Relaxed surfaces of TeO4H2 (P21/c)

Miller indices refer to the conventional cell with roughly a = 5.9 Å, b = 4.8 Å, c = 5.2 Å, beta = 117.0°. A slab's termination, or an adsorbate's site, needn't be the most stable one. Unless it was free, the lattice is the bulk crystal's, which may come from another functional.

A (100) slab (8 H, 16 O and 4 Te atoms), relaxed in r2SCAN+D4:
28
Lattice="4.8593 0 0 0 5.2406 0 0 0 23.6342" pbc="T T F"
H 3.47 1.37 7.15
H 3.819 3.99 7.15
O 3.138 0.476 7.375
O 4.151 3.097 7.375
O 0.943 1.532 8.548
O 1.487 4.152 8.548
Te 2.427 0.461 9.155
Te 0.002 3.081 9.155
O 3.375 2.01 9.764
O 3.914 4.63 9.764
O 1.734 0.465 10.937
O 0.696 3.085 10.937
H 1.059 2.21 11.189
H 1.371 4.83 11.189
H 3.801 1.806 12.445
H 3.488 4.426 12.445
O 4.164 0.931 12.697
O 3.125 3.551 12.697
O 1.485 2.006 13.87
O 0.945 4.626 13.87
Te 4.857 0.934 14.479
Te 2.432 3.555 14.479
O 3.917 2.484 15.086
O 3.372 5.104 15.086
O 0.708 0.919 16.26
O 1.721 3.54 16.26
H 1.04 0.026 16.484
H 1.389 2.646 16.484
